Relaxed structures from a DFT study of an adlayer of CH3 on Mo/Si-terminated tetragonal MoSi2(110)

They can include metastable forms and reference structures, such as a clean host or a free molecule. Learned potentials proposed many of the starting structures, and made any amorphous part.

A slab (C16H48Mo28Si56), relaxed in rev-vdW-DF2 with the first 42 atoms held:
148
Lattice="12.0174 0 0 -6.0044 10.4182 0 0 0 25" pbc="T T F"
Si 10.746 0.245 6
Mo 8.155 0.744 6
Si 5.564 1.243 6
Si 3.021 1.733 6
Mo 0.43 2.232 6
Si 9.857 2.732 6
Si 7.314 3.222 6
Mo 4.723 3.721 6
Si 2.132 4.22 6
Si -0.411 4.71 6
Mo -3.002 5.209 6
Si 6.424 5.708 6
Si 3.881 6.198 6
Mo 1.29 6.697 6
Si -1.301 7.197 6
Si -3.844 7.686 6
Mo 5.583 8.186 6
Si 2.992 8.685 6
Si 0.449 9.175 6
Mo -2.142 9.674 6
Si -4.733 10.173 6
Mo 0 0 8.274
Si 9.426 0.499 8.274
Si 6.884 0.989 8.274
Mo 4.293 1.488 8.274
Si 1.702 1.988 8.274
Si -0.841 2.477 8.274
Mo 8.585 2.977 8.274
Si 5.994 3.476 8.274
Si 3.451 3.966 8.274
Mo 0.86 4.465 8.274
Si -1.731 4.964 8.274
Si 7.744 5.454 8.274
Mo 5.153 5.953 8.274
Si 2.562 6.452 8.274
Si 0.019 6.942 8.274
Mo -2.572 7.441 8.274
Si 6.854 7.941 8.274
Si 4.312 8.431 8.274
Mo 1.721 8.93 8.274
Si -0.871 9.429 8.274
Si -3.413 9.919 8.274
Si 10.817 0.415 10.412
Si 3.001 1.563 10.425
Si 2.159 4.427 10.394
Si 2.96 8.487 10.406
Mo 8.18 0.749 10.533
Mo 0.463 2.259 10.535
Si 7.33 3.205 10.493
Mo 4.724 3.718 10.547
Mo 9.004 5.198 10.535
Mo 1.287 6.683 10.507
Mo 5.555 8.2 10.527
Si 0.437 9.153 10.479
Mo -2.159 9.676 10.521
Si 5.594 1.219 10.581
Si 9.852 2.762 10.561
Si -0.426 4.768 10.638
Si 6.405 5.759 10.56
Si -1.312 7.164 10.637
Si -3.867 7.695 10.634
Si -4.771 10.14 10.668
Si 3.926 6.192 10.821
Si 2.584 3.046 12.134
Si 3.874 9.695 12.123
Si 6.131 3.338 12.649
Mo 1.675 8.878 12.587
Si -0.807 9.4 12.632
Si -0.819 2.589 12.659
Mo 8.565 2.999 12.736
Si 7.659 5.508 12.711
Mo 4.364 1.46 12.828
Mo -2.575 7.51 12.831
Si -3.447 9.945 12.768
Mo 0.71 4.423 12.924
Mo 0.065 0.045 13.011
Si 6.955 0.947 12.955
Si -1.78 4.993 13.039
Si 2.572 6.56 12.966
Mo 5.282 6.077 13.177
Si 0.03 7.092 13.453
H 9.122 1.345 13.582
H 4.174 4.581 13.699
C 10.234 1.508 13.841
Si 7.031 8.077 13.754
Si 1.697 1.84 13.94
H 3.88 2.991 13.946
C 4.81 3.667 13.936
Si 4.489 8.327 13.94
H 10.399 0.39 14.01
H 7.837 4.947 14.456
C 2.169 5.428 14.488
H 1.904 9.3 14.458
C 1.429 10.335 14.537
C -2.146 8.948 14.607
H 1.221 4.855 14.719
C 6.867 5.452 14.664
C -2.246 5.92 14.688
H -2.938 6.801 14.659
H -1.14 9.377 14.716
H 10.323 1.905 14.849
H 2.961 4.766 14.803
H -2.783 9.807 14.874
H 5.099 3.65 14.987
H -1.433 3.813 15.038
C -0.343 3.873 15.046
H 8.189 0.428 15.133
C 4.944 1.313 15.108
C 8.212 2.964 15.079
H 6.403 4.622 15.182
H 0.572 10.159 15.183
C 0.25 0.234 15.313
H 5.976 1.633 15.265
H -2.842 5.258 15.319
H -1.373 6.192 15.261
H 2.03 6.157 15.284
H -0.007 2.916 15.425
H 7.163 2.973 15.392
H 7.089 6.201 15.402
C 0.257 7.362 15.431
H -2.236 8.227 15.422
H 8.618 2.041 15.51
C 4.646 6.213 15.459
H 4.341 2.037 15.644
H 1.23 7.834 15.595
H 4.813 0.374 15.651
H -0.27 1.13 15.673
H 8.698 3.759 15.665
H 3.687 6.633 15.74
C -4.624 8.136 15.72
C 3.863 8.874 15.694
H 1.234 0.244 15.768
C 2.161 2.256 15.774
H 2.777 3.163 15.832
H -0.086 4.613 15.819
H 4.616 5.163 15.775
H 5.757 9.809 15.758
H 3.748 9.959 15.773
H -0.474 8.036 15.882
H 2.895 8.419 15.933
H 0.244 6.451 16.045
H -4.168 9.078 16.012
H 5.401 6.689 16.081
H -3.934 7.365 16.084
H 2.725 1.434 16.226
H 6.484 8.05 16.324
H 1.291 2.422 16.415
H 4.546 8.563 16.493
